Relaxed structures: R-3m YOF(0001) on R-3m AgScO2(0001)

3 cells of YOF(0001) on 4 of AgScO2(0001), with [1-100] along [1-210]; the film is strained by −2.4% and −2.4% in the plane and +2.5% along its normal. The learned potential PET-MAD placed the film on the substrate, for up to three pairs of terminations. DFT then relaxed up to 6 Å on each side of the interface, with the rest of the substrate held and the rest of the film rigid, and the same atoms of each slab alone.

The interface (12 Ag, 18 F, 42 O, 12 Sc and 18 Y atoms), relaxed in r2SCAN+rVV10:
102
Lattice="-6.3988 0 0 3.1994 -5.5415 0 0 0 51.2" pbc="T T F"
Ag -3.1 -3.63 6.889
Ag -4.7 -0.859 6.889
O -3.185 -5.528 8.282
O -4.785 -2.757 8.282
O -1.613 -2.772 8.363
O -3.213 -0.001 8.363
Sc 1.581 -4.622 9.295
Sc -0.019 -1.852 9.295
Sc -1.582 -4.601 9.419
Sc -3.182 -1.83 9.419
O -3.227 -3.706 10.384
O 0.024 -3.676 10.374
O -4.827 -0.935 10.384
O -1.576 -0.906 10.374
Ag -3.199 -3.694 12.436
Ag 0 -3.694 12.436
Ag -4.799 -0.924 12.436
Ag -1.6 -0.924 12.436
O -3.199 -3.694 14.503
O 0 -3.694 14.503
O -4.799 -0.924 14.503
O -1.6 -0.924 14.503
Sc -1.6 -2.771 15.532
Sc 1.6 -2.771 15.532
Sc -3.199 0 15.532
Sc 0 0 15.532
O -1.6 -4.618 16.56
O 1.6 -4.618 16.56
O -3.199 -1.847 16.56
O 0 -1.847 16.56
Ag -1.6 -4.618 18.627
Ag 1.6 -4.618 18.627
Ag -3.199 -1.847 18.627
Ag 0 -1.847 18.627
O -1.628 -4.633 20.705
O 1.643 -4.596 20.684
O -3.224 -1.87 20.704
O 0.039 -1.83 20.689
Sc -0.006 -3.712 21.635
Sc -1.614 -0.927 21.622
Sc -3.179 -3.684 21.787
Sc -4.775 -0.915 21.814
O 0.034 -5.529 22.701
O -1.568 -2.756 22.728
O 1.572 -2.791 22.816
O -0.018 -0.011 22.806
Ag 1.581 -4.688 24.207
Ag -0.253 -1.987 24.257
F 0.537 -4.96 26.317
F -2.657 -3.114 26.323
F 0.591 -1.261 26.278
Y -1.585 -4.938 27.378
Y 1.641 -3.11 27.394
Y -1.596 -1.276 27.379
O 2.683 -4.975 27.98
O -0.501 -3.101 27.981
O -3.719 -1.252 27.992
O -1.581 -4.947 29.67
O 1.628 -3.112 29.676
O -1.583 -1.267 29.677
Y 2.687 -4.961 30.271
Y -0.511 -3.108 30.271
Y -3.712 -1.258 30.273
F 0.554 -4.956 31.356
F -2.645 -3.11 31.36
F 0.556 -1.261 31.355
F 2.688 -4.956 32.724
F -0.511 -3.109 32.724
F -3.711 -1.262 32.724
Y 0.555 -4.956 33.812
Y -2.644 -3.109 33.812
Y 0.555 -1.262 33.812
O -1.578 -4.956 34.403
O 1.621 -3.109 34.403
O -1.578 -1.262 34.403
O 0.555 -4.956 36.125
O -2.644 -3.109 36.125
O 0.555 -1.262 36.125
Y -1.578 -4.956 36.717
Y 1.622 -3.109 36.717
Y -1.578 -1.262 36.717
F 2.688 -4.956 37.804
F -0.511 -3.109 37.804
F -3.711 -1.262 37.804
F -1.578 -4.956 39.161
F 1.622 -3.109 39.161
F -1.578 -1.262 39.161
Y 2.688 -4.955 40.259
Y -0.512 -3.108 40.259
Y -3.711 -1.261 40.259
O 0.555 -4.956 40.855
O -2.644 -3.108 40.855
O 0.555 -1.261 40.855
O 2.689 -4.956 42.547
O -0.51 -3.109 42.547
O -3.71 -1.262 42.547
Y 0.556 -4.956 43.152
Y -2.643 -3.109 43.152
Y 0.556 -1.262 43.152
F -1.577 -4.952 44.264
F 1.623 -3.105 44.264
F -1.577 -1.258 44.264

The strained slab of R-3m YOF(0001) alone (18 F, 18 O and 18 Y atoms), relaxed in r2SCAN+rVV10:
54
Lattice="-6.3988 0 0 3.1994 -5.5415 0 0 0 32" pbc="T T F"
F 0.561 -4.952 7.012
F -2.639 -3.105 7.012
F 0.561 -1.258 7.012
Y -1.572 -4.952 8.125
Y 1.627 -3.105 8.125
Y -1.572 -1.258 8.125
O 2.694 -4.952 8.727
O -0.506 -3.105 8.727
O -3.705 -1.258 8.727
O -1.572 -4.952 10.415
O 1.627 -3.105 10.415
O -1.572 -1.258 10.415
Y 2.693 -4.952 11.013
Y -0.506 -3.105 11.013
Y -3.705 -1.258 11.013
F 0.56 -4.952 12.101
F -2.639 -3.105 12.101
F 0.56 -1.257 12.101
F 2.694 -4.954 13.474
F -0.505 -3.107 13.474
F -3.705 -1.26 13.474
Y 0.561 -4.954 14.561
Y -2.638 -3.107 14.561
Y 0.561 -1.26 14.561
O -1.572 -4.954 15.152
O 1.627 -3.107 15.152
O -1.572 -1.26 15.152
O 0.561 -4.954 16.875
O -2.638 -3.107 16.875
O 0.561 -1.26 16.875
Y -1.572 -4.954 17.466
Y 1.628 -3.107 17.466
Y -1.572 -1.26 17.466
F 2.694 -4.954 18.554
F -0.505 -3.107 18.554
F -3.705 -1.26 18.554
F -1.572 -4.954 19.911
F 1.628 -3.107 19.911
F -1.572 -1.26 19.911
Y 2.694 -4.953 21.009
Y -0.506 -3.106 21.009
Y -3.705 -1.259 21.009
O 0.562 -4.954 21.604
O -2.638 -3.106 21.604
O 0.561 -1.259 21.604
O 2.695 -4.954 23.296
O -0.504 -3.107 23.296
O -3.704 -1.26 23.296
Y 0.562 -4.954 23.902
Y -2.637 -3.107 23.902
Y 0.562 -1.26 23.902
F -1.571 -4.951 25.014
F 1.629 -3.103 25.014
F -1.571 -1.256 25.014
